Relaxed structures: P4/mbm YB4(110) on P4/nmm PrSF(001)

2 cells of YB4(110) on 5 of PrSF(001), with [001] along [100]; the film is strained by −1.0% and −1.1% in the plane and +0.5% along its normal. The learned potential PET-MAD placed the film on the substrate, for up to three pairs of terminations. DFT then relaxed up to 6 Å on each side of the interface, with the rest of the substrate held and the rest of the film rigid, and the same atoms of each slab alone.

The interface (96 B, 30 F, 30 Pr, 30 S and 24 Y atoms), relaxed in r2SCAN+rVV10:
210
Lattice="3.9719 0 0 0 19.8597 0 0 0 50.4" pbc="T T F"
S 1.99 0 7.588
S 1.99 3.972 7.588
S 1.99 7.944 7.588
S 1.99 11.915 7.588
S 1.99 15.887 7.588
Pr 0.005 1.98 8.518
Pr 0.005 5.952 8.518
Pr 0.005 9.924 8.518
Pr 0.005 13.896 8.518
Pr 0.005 17.868 8.518
F 1.989 1.982 10.161
F 0.006 3.967 10.163
F 1.989 5.954 10.161
F 0.006 7.939 10.163
F 1.989 9.926 10.161
F 0.006 11.911 10.163
F 1.989 13.898 10.161
F 0.006 15.883 10.163
F 1.989 17.87 10.161
F 0.006 19.855 10.163
Pr 1.987 -0.002 11.789
Pr 1.987 3.97 11.789
Pr 1.987 7.942 11.789
Pr 1.987 11.914 11.789
Pr 1.987 15.886 11.789
S 0 1.986 12.658
S 0 5.958 12.658
S 0 9.93 12.658
S 0 13.902 12.658
S 0 17.874 12.658
S 1.986 0 14.731
S 1.986 3.972 14.731
S 1.986 7.944 14.731
S 1.986 11.916 14.731
S 1.986 15.888 14.731
Pr 0 1.986 15.577
Pr 0 5.958 15.577
Pr 0 9.93 15.577
Pr 0 13.902 15.577
Pr 0 17.874 15.577
F 0 0 17.158
F 1.986 1.986 17.158
F 0 3.972 17.158
F 1.986 5.958 17.158
F 0 7.944 17.158
F 1.986 9.93 17.158
F 0 11.916 17.158
F 1.986 13.902 17.158
F 0 15.888 17.158
F 1.986 17.874 17.158
Pr 1.986 0 18.74
Pr 1.986 3.972 18.74
Pr 1.986 7.944 18.74
Pr 1.986 11.916 18.74
Pr 1.986 15.888 18.74
S 0 1.986 19.586
S 0 5.958 19.586
S 0 9.93 19.586
S 0 13.902 19.586
S 0 17.874 19.586
S 1.986 0 21.659
S 1.986 3.972 21.659
S 1.986 7.944 21.659
S 1.986 11.916 21.659
S 1.986 15.888 21.659
Pr 0.001 5.958 22.4
Pr 0.001 1.961 22.5
Pr 0.001 9.954 22.5
Pr 0.001 13.882 22.519
Pr 0.001 17.893 22.52
F 0.002 4.031 24.058
F 1.988 5.957 24.053
F 0.002 7.883 24.058
F 1.988 13.867 24.108
F 0.002 15.887 24.069
F 1.988 17.907 24.109
F 1.988 2.008 24.161
F 1.988 9.906 24.161
F 0.002 0.134 24.272
F 0.002 11.779 24.272
Pr 1.989 4.019 25.529
Pr 1.989 7.894 25.529
Pr 1.989 15.886 25.591
Pr 1.989 0.114 25.933
Pr 1.989 11.799 25.933
S 0.003 13.905 26.434
S 0.003 17.867 26.434
S 0.003 2.317 26.721
S 0.003 5.956 26.718
S 0.003 9.595 26.721
B 1.993 0.067 28.995
Y 0.007 4.115 28.999
Y 0.007 7.795 28.999
B 1.993 11.842 28.995
Y 0.008 14.013 29.071
Y 0.008 17.756 29.071
B 1.995 1.613 29.21
B 1.995 10.295 29.21
B 1.99 15.884 29.844
B 1.996 5.954 29.901
B 1.994 2.811 30.323
B 1.994 9.098 30.324
B 1.994 12.762 30.392
B 1.994 19.007 30.392
B 1.994 4.542 30.759
B 1.994 7.367 30.759
B 1.994 14.501 30.795
B 1.994 17.268 30.795
Y 0.008 0.953 30.879
Y 0.008 10.956 30.879
B 0.813 3.464 31.462
B 3.175 3.464 31.463
B 0.813 8.444 31.462
B 3.176 8.444 31.463
B 0.817 13.416 31.497
B 3.172 13.417 31.497
B 0.817 18.352 31.497
B 3.172 18.351 31.497
Y 0.01 5.955 32.087
B 1.994 2.405 32.18
B 1.994 9.504 32.18
B 1.995 12.352 32.196
Y 0.009 15.884 32.168
B 1.995 19.416 32.196
B 1.995 4.131 32.552
B 1.995 7.777 32.552
B 1.994 14.088 32.578
B 1.994 17.68 32.578
B 1.996 0.985 33.121
B 1.996 10.923 33.121
Y 0.008 2.823 33.968
B 1.992 5.081 33.99
B 1.992 6.828 33.991
Y 0.009 9.085 33.967
Y 0.008 12.762 34.005
B 1.993 15.016 34.012
B 1.994 16.753 34.012
Y 0.009 19.005 34.005
B 1.994 0.989 34.873
B 1.994 10.919 34.873
B 1.993 4.149 35.435
B 1.995 7.76 35.437
B 1.993 14.079 35.435
B 1.995 17.689 35.437
B 1.994 2.413 35.822
Y 0.008 5.955 35.832
B 1.995 9.495 35.823
B 1.994 12.343 35.822
Y 0.008 15.885 35.832
B 1.995 19.425 35.823
B 0.814 3.472 36.517
B 3.173 3.472 36.518
B 0.815 8.437 36.518
B 3.175 8.437 36.517
B 0.814 13.402 36.517
B 3.173 13.402 36.518
B 0.815 18.367 36.518
B 3.175 18.367 36.517
Y 0.008 0.99 37.203
B 1.995 4.529 37.213
B 1.994 7.38 37.214
Y 0.008 10.92 37.203
B 1.995 14.459 37.213
B 1.994 17.309 37.214
B 1.993 2.795 37.6
B 1.995 9.114 37.6
B 1.993 12.725 37.6
B 1.995 19.044 37.6
B 1.99 5.954 38.147
B 1.99 15.884 38.147
B 1.991 0.117 39.047
B 1.992 1.862 39.046
B 1.991 10.047 39.047
B 1.992 11.792 39.046
Y 0.007 4.127 39.062
Y 0.006 7.775 39.062
Y 0.007 14.057 39.062
Y 0.006 17.705 39.062
B 1.992 5.952 39.875
B 1.992 15.882 39.875
B 1.992 2.827 40.472
B 1.99 9.08 40.473
B 1.992 12.757 40.472
B 1.99 19.01 40.473
B 1.992 4.553 40.822
B 1.991 7.352 40.825
B 1.992 14.483 40.822
B 1.991 17.282 40.825
Y 0.004 0.99 40.906
Y 0.004 10.92 40.906
B 0.809 3.533 41.577
B 3.174 3.531 41.576
B 0.808 8.374 41.578
B 3.174 8.374 41.577
B 0.809 13.463 41.577
B 3.174 13.461 41.576
B 0.808 18.304 41.578
B 3.174 18.304 41.577
B 1.99 2.504 42.299
Y 0.001 5.953 42.348
B 1.992 9.401 42.302
B 1.99 12.434 42.299
Y 0.001 15.883 42.348
B 1.992 19.331 42.302
B 1.993 4.231 42.582
B 1.991 7.676 42.585
B 1.993 14.161 42.582
B 1.991 17.605 42.585
B 1.993 0.988 42.759
B 1.993 10.918 42.759

The strained slab of P4/mbm YB4(110) alone (96 B and 24 Y atoms), relaxed in r2SCAN+rVV10:
120
Lattice="3.9719 0 0 0 19.8597 0 0 0 26.88" pbc="T T F"
B 1.999 0.218 6.642
B 1.999 1.76 6.641
Y 0.013 4.099 6.615
Y 0.013 7.81 6.615
B 1.999 10.148 6.641
B 1.999 11.69 6.641
Y 0.013 14.029 6.615
Y 0.013 17.74 6.615
B 1.997 5.955 7.325
B 1.997 15.884 7.325
B 1.999 2.847 7.861
B 1.999 9.061 7.861
B 1.999 12.777 7.861
B 1.999 18.991 7.862
B 1.999 4.562 8.27
B 1.999 7.346 8.27
B 1.999 14.492 8.27
B 1.999 17.276 8.27
Y 0.013 0.989 8.354
Y 0.013 10.919 8.354
B 0.819 3.481 8.989
B 3.18 3.481 8.988
B 0.819 8.427 8.989
B 3.18 8.427 8.989
B 0.819 13.411 8.989
B 3.18 13.411 8.988
B 0.819 18.357 8.989
B 3.18 18.356 8.989
B 1.999 2.424 9.71
Y 0.014 5.954 9.673
B 2 9.484 9.71
B 1.999 12.354 9.71
Y 0.014 15.884 9.673
B 2 19.414 9.71
B 1.999 4.147 10.079
B 2 7.761 10.08
B 1.999 14.077 10.08
B 2 17.691 10.08
B 2 0.989 10.631
B 2 10.919 10.631
Y 0.013 2.832 11.48
B 1.999 5.086 11.514
B 1.999 6.822 11.514
Y 0.014 9.075 11.48
Y 0.013 12.762 11.48
B 1.999 15.016 11.514
B 1.999 16.752 11.514
Y 0.014 19.005 11.48
B 2 0.989 12.381
B 2 10.919 12.381
B 1.999 4.148 12.943
B 2.001 7.759 12.945
B 1.999 14.078 12.943
B 2.001 17.689 12.945
B 1.999 2.413 13.33
Y 0.014 5.954 13.341
B 2 9.495 13.331
B 1.999 12.343 13.33
Y 0.014 15.884 13.341
B 2 19.425 13.331
B 0.819 3.471 14.025
B 3.179 3.471 14.026
B 0.821 8.437 14.026
B 3.18 8.436 14.025
B 0.819 13.401 14.025
B 3.179 13.401 14.026
B 0.821 18.366 14.026
B 3.18 18.366 14.025
Y 0.014 0.989 14.711
B 2 4.529 14.721
B 1.999 7.379 14.722
Y 0.014 10.919 14.711
B 2 14.459 14.721
B 1.999 17.309 14.722
B 1.999 2.795 15.108
B 2.001 9.114 15.108
B 1.999 12.725 15.108
B 2.001 19.043 15.108
B 1.996 5.954 15.655
B 1.996 15.884 15.655
B 1.996 0.116 16.555
B 1.997 1.862 16.554
Y 0.013 4.126 16.569
Y 0.012 7.775 16.57
B 1.996 10.046 16.555
B 1.997 11.792 16.554
Y 0.013 14.056 16.569
Y 0.012 17.705 16.57
B 1.997 5.952 17.383
B 1.997 15.881 17.383
B 1.997 2.827 17.98
B 1.996 9.08 17.981
B 1.997 12.757 17.98
B 1.996 19.01 17.981
B 1.997 4.552 18.33
B 1.996 7.352 18.332
B 1.997 14.482 18.33
B 1.996 17.281 18.332
Y 0.01 0.989 18.414
Y 0.01 10.919 18.414
B 0.814 3.532 19.085
B 3.18 3.531 19.084
B 0.814 8.374 19.086
B 3.18 8.374 19.085
B 0.814 13.462 19.085
B 3.18 13.461 19.084
B 0.814 18.304 19.086
B 3.18 18.304 19.085
B 1.996 2.503 19.807
B 1.998 9.4 19.81
B 1.996 12.433 19.807
B 1.998 19.33 19.81
Y 0.007 5.952 19.856
Y 0.007 15.882 19.856
B 1.998 4.231 20.09
B 1.996 7.675 20.093
B 1.998 14.161 20.09
B 1.996 17.605 20.093
B 1.999 0.988 20.267
B 1.999 10.918 20.267

The interface (96 B, 30 F, 30 Pr, 30 S and 24 Y atoms), relaxed in r2SCAN+rVV10:
210
Lattice="3.9719 0 0 0 19.8597 0 0 0 48" pbc="T T F"
S 1.99 0 6.731
S 1.99 3.972 6.731
S 1.99 7.944 6.731
S 1.99 11.915 6.731
S 1.99 15.887 6.731
Pr 0.005 1.98 7.662
Pr 0.005 5.952 7.662
Pr 0.005 9.924 7.662
Pr 0.005 13.896 7.662
Pr 0.005 17.868 7.662
F 1.989 1.982 9.304
F 0.006 3.967 9.306
F 1.989 5.954 9.304
F 0.006 7.939 9.306
F 1.989 9.926 9.304
F 0.006 11.911 9.306
F 1.989 13.898 9.304
F 0.006 15.883 9.306
F 1.989 17.87 9.304
F 0.006 19.855 9.306
Pr 1.987 -0.002 10.932
Pr 1.987 3.97 10.932
Pr 1.987 7.942 10.932
Pr 1.987 11.914 10.932
Pr 1.987 15.886 10.932
S 0 1.986 11.801
S 0 5.958 11.801
S 0 9.93 11.801
S 0 13.902 11.801
S 0 17.874 11.801
S 1.986 0 13.874
S 1.986 3.972 13.874
S 1.986 7.944 13.874
S 1.986 11.916 13.874
S 1.986 15.888 13.874
Pr 0 1.986 14.72
Pr 0 5.958 14.72
Pr 0 9.93 14.72
Pr 0 13.902 14.72
Pr 0 17.874 14.72
F 0 0 16.301
F 1.986 1.986 16.301
F 0 3.972 16.301
F 1.986 5.958 16.301
F 0 7.944 16.301
F 1.986 9.93 16.301
F 0 11.916 16.301
F 1.986 13.902 16.301
F 0 15.888 16.301
F 1.986 17.874 16.301
Pr 1.986 0 17.883
Pr 1.986 3.972 17.883
Pr 1.986 7.944 17.883
Pr 1.986 11.916 17.883
Pr 1.986 15.888 17.883
S 0 1.986 18.729
S 0 5.958 18.729
S 0 9.93 18.729
S 0 13.902 18.729
S 0 17.874 18.729
S 1.986 0 20.802
S 1.986 3.972 20.802
S 1.986 7.944 20.802
S 1.986 11.916 20.802
S 1.986 15.888 20.802
Pr 0.022 9.928 21.581
Pr 0.022 13.903 21.581
Pr 3.907 1.986 21.688
Pr 0.001 5.961 21.651
Pr 0.001 17.87 21.651
F 1.847 1.986 23.193
F 0.084 11.916 23.218
F 3.906 4.114 23.314
F 2.014 6.036 23.302
F 0.031 8.063 23.256
F 2.056 9.953 23.256
F 2.056 13.878 23.256
F 0.031 15.769 23.256
F 2.014 17.796 23.302
F 3.906 19.717 23.314
Pr 2.124 11.916 24.712
Pr 2.01 8.012 24.805
Pr 2.01 15.819 24.804
Pr 1.8 3.976 24.923
Pr 1.801 19.855 24.923
S 3.739 1.986 25.4
S 0.058 6.255 25.745
S 0.058 17.576 25.745
S 0.174 10.149 25.848
S 0.173 13.682 25.848
B 0.98 6.844 27.326
B 0.98 16.987 27.326
B 1.051 10.031 27.63
B 1.051 13.8 27.63
B 1.363 0.185 27.729
B 1.363 3.786 27.729
Y 3.351 1.986 28.032
B 1.095 8.328 28.03
B 1.095 15.504 28.03
B 1.311 5.477 28.156
Y 3.12 11.916 28.233
B 1.311 18.354 28.156
B 2.313 9.418 28.646
B 2.313 14.413 28.646
B 3.911 9.403 28.748
B 3.911 14.429 28.748
B 0.145 4.42 28.793
B 2.505 4.445 28.809
B 0.145 19.411 28.793
B 2.505 19.387 28.809
B 1.149 10.485 29.434
B 1.149 13.346 29.434
B 1.322 0.584 29.513
B 1.322 3.388 29.513
Y 3.227 6.933 29.454
Y 3.227 16.898 29.454
B 1.163 8.753 29.808
B 1.163 15.079 29.808
B 1.301 5.115 29.901
B 1.302 18.717 29.902
B 1.189 11.916 30.382
B 1.311 1.986 30.461
Y 3.269 0.18 31.326
Y 3.268 3.792 31.325
B 1.241 6.083 31.317
B 1.236 7.834 31.288
Y 3.183 10.08 31.288
Y 3.183 13.751 31.288
B 1.236 15.998 31.287
B 1.241 17.748 31.317
B 1.261 1.986 32.189
B 1.224 11.915 32.16
B 1.24 5.145 32.742
B 1.242 8.756 32.744
B 1.24 15.075 32.742
B 1.242 18.686 32.744
B 1.242 0.562 33.13
B 1.241 3.409 33.129
Y 3.227 6.951 33.139
B 1.242 10.492 33.13
B 1.241 13.339 33.129
Y 3.227 16.881 33.139
B 0.061 4.468 33.824
B 2.42 4.468 33.825
B 0.062 9.433 33.825
B 2.422 9.433 33.824
B 0.061 14.398 33.824
B 2.42 14.398 33.825
B 0.062 19.363 33.825
B 2.422 19.363 33.824
Y 3.227 1.986 34.51
B 1.242 5.525 34.52
B 1.241 8.376 34.521
Y 3.227 11.916 34.51
B 1.242 15.455 34.52
B 1.241 18.306 34.521
B 1.242 0.18 34.907
B 1.24 3.791 34.907
B 1.242 10.11 34.907
B 1.24 13.721 34.907
B 1.241 6.951 35.468
B 1.241 16.88 35.468
B 1.24 1.102 36.346
B 1.242 2.87 36.346
Y 3.228 5.147 36.346
Y 3.226 8.754 36.347
B 1.24 11.032 36.346
B 1.242 12.8 36.346
Y 3.228 15.077 36.346
Y 3.226 18.684 36.347
B 1.242 6.951 37.23
B 1.242 16.881 37.23
B 1.24 0.184 37.776
B 1.243 3.789 37.778
B 1.24 10.114 37.776
B 1.243 13.719 37.778
B 1.243 5.522 38.15
B 1.24 8.382 38.15
B 1.243 15.452 38.15
B 1.24 18.312 38.15
Y 3.232 1.988 38.211
Y 3.232 11.918 38.211
B 0.057 4.468 38.85
B 0.055 9.436 38.85
B 0.057 14.398 38.85
B 0.055 19.366 38.85
B 2.428 4.467 38.85
B 2.425 9.438 38.85
B 2.428 14.396 38.85
B 2.425 19.368 38.85
Y 3.227 6.951 39.502
Y 3.227 16.881 39.502
B 1.239 0.584 39.573
B 1.241 3.39 39.573
B 1.239 10.514 39.573
B 1.241 13.32 39.573
B 1.241 5.11 39.971
B 1.237 8.793 39.97
B 1.241 15.04 39.971
B 1.237 18.723 39.97
B 1.214 1.987 40.505
B 1.214 11.917 40.505
Y 3.226 0.112 41.234
Y 3.231 3.865 41.236
B 1.238 6.171 41.224
B 1.236 7.735 41.229
Y 3.226 10.042 41.234
Y 3.231 13.794 41.236
B 1.238 16.101 41.224
B 1.236 17.665 41.229

The strained slab of P4/mbm YB4(110) alone (96 B and 24 Y atoms), relaxed in r2SCAN+rVV10:
120
Lattice="3.9719 0 0 0 19.8597 0 0 0 26.88" pbc="T T F"
B 1.245 6.952 6.617
B 1.245 16.882 6.617
B 1.245 0.257 6.758
B 1.245 3.716 6.758
B 1.245 10.187 6.758
B 1.245 13.646 6.758
Y 3.231 1.987 6.982
Y 3.231 11.917 6.983
B 1.245 5.441 7.066
B 1.245 8.463 7.066
B 1.245 15.371 7.066
B 1.245 18.392 7.066
B 0.061 4.395 7.775
B 2.429 4.395 7.775
B 0.061 9.509 7.775
B 2.429 9.509 7.775
B 0.061 14.325 7.775
B 2.429 14.325 7.775
B 0.061 19.439 7.775
B 2.429 19.439 7.775
Y 3.231 6.952 8.495
Y 3.231 16.882 8.495
B 1.245 0.585 8.554
B 1.245 3.389 8.554
B 1.245 10.514 8.554
B 1.245 13.319 8.554
B 1.245 5.112 8.876
B 1.245 8.792 8.877
B 1.245 15.042 8.876
B 1.245 18.722 8.877
B 1.245 1.987 9.505
B 1.245 11.917 9.505
Y 3.232 0.172 10.335
Y 3.231 3.802 10.335
B 1.245 6.079 10.32
B 1.245 7.825 10.32
Y 3.232 10.102 10.335
Y 3.231 13.732 10.335
B 1.245 16.009 10.32
B 1.245 17.755 10.32
B 1.245 1.987 11.223
B 1.245 11.917 11.223
B 1.245 5.146 11.772
B 1.246 8.757 11.774
B 1.245 15.076 11.772
B 1.246 18.687 11.774
B 1.246 0.563 12.16
B 1.245 3.411 12.159
Y 3.232 6.952 12.169
B 1.246 10.493 12.16
B 1.245 13.341 12.159
Y 3.232 16.882 12.169
B 0.065 4.469 12.854
B 2.425 4.47 12.854
B 0.066 9.435 12.855
B 2.426 9.434 12.854
B 0.065 14.399 12.854
B 2.425 14.399 12.854
B 0.066 19.365 12.855
B 2.426 19.364 12.854
Y 3.232 1.987 13.54
Y 3.232 11.917 13.54
B 1.246 5.527 13.55
B 1.245 8.377 13.551
B 1.246 15.457 13.55
B 1.245 18.307 13.551
B 1.247 0.182 13.936
B 1.244 3.793 13.937
B 1.247 10.112 13.936
B 1.244 13.723 13.937
B 1.245 6.952 14.498
B 1.245 16.882 14.498
B 1.244 1.103 15.376
B 1.247 2.871 15.376
Y 3.232 5.149 15.375
Y 3.231 8.756 15.377
B 1.244 11.033 15.376
B 1.247 12.801 15.376
Y 3.232 15.079 15.375
Y 3.231 18.685 15.377
B 1.246 6.953 16.259
B 1.246 16.883 16.259
B 1.245 0.186 16.806
B 1.247 3.79 16.808
B 1.245 10.116 16.806
B 1.247 13.72 16.808
Y 3.236 1.989 17.241
B 1.247 5.523 17.179
B 1.245 8.383 17.18
Y 3.236 11.919 17.241
B 1.247 15.453 17.179
B 1.245 18.313 17.18
B 0.062 4.469 17.88
B 2.432 4.468 17.88
B 0.059 9.437 17.88
B 2.429 9.439 17.88
B 0.062 14.399 17.88
B 2.432 14.398 17.88
B 0.059 19.367 17.88
B 2.429 19.369 17.88
Y 3.231 6.952 18.532
Y 3.231 16.882 18.532
B 1.243 0.586 18.603
B 1.245 3.391 18.603
B 1.243 10.515 18.603
B 1.245 13.321 18.603
B 1.245 5.112 19
B 1.242 8.794 19
B 1.245 15.041 19
B 1.242 18.724 19
B 1.219 1.988 19.535
B 1.219 11.918 19.535
Y 3.231 0.114 20.264
Y 3.235 3.866 20.266
B 1.243 6.173 20.254
B 1.24 7.737 20.259
Y 3.231 10.044 20.264
Y 3.235 13.796 20.266
B 1.243 16.103 20.254
B 1.24 17.666 20.259
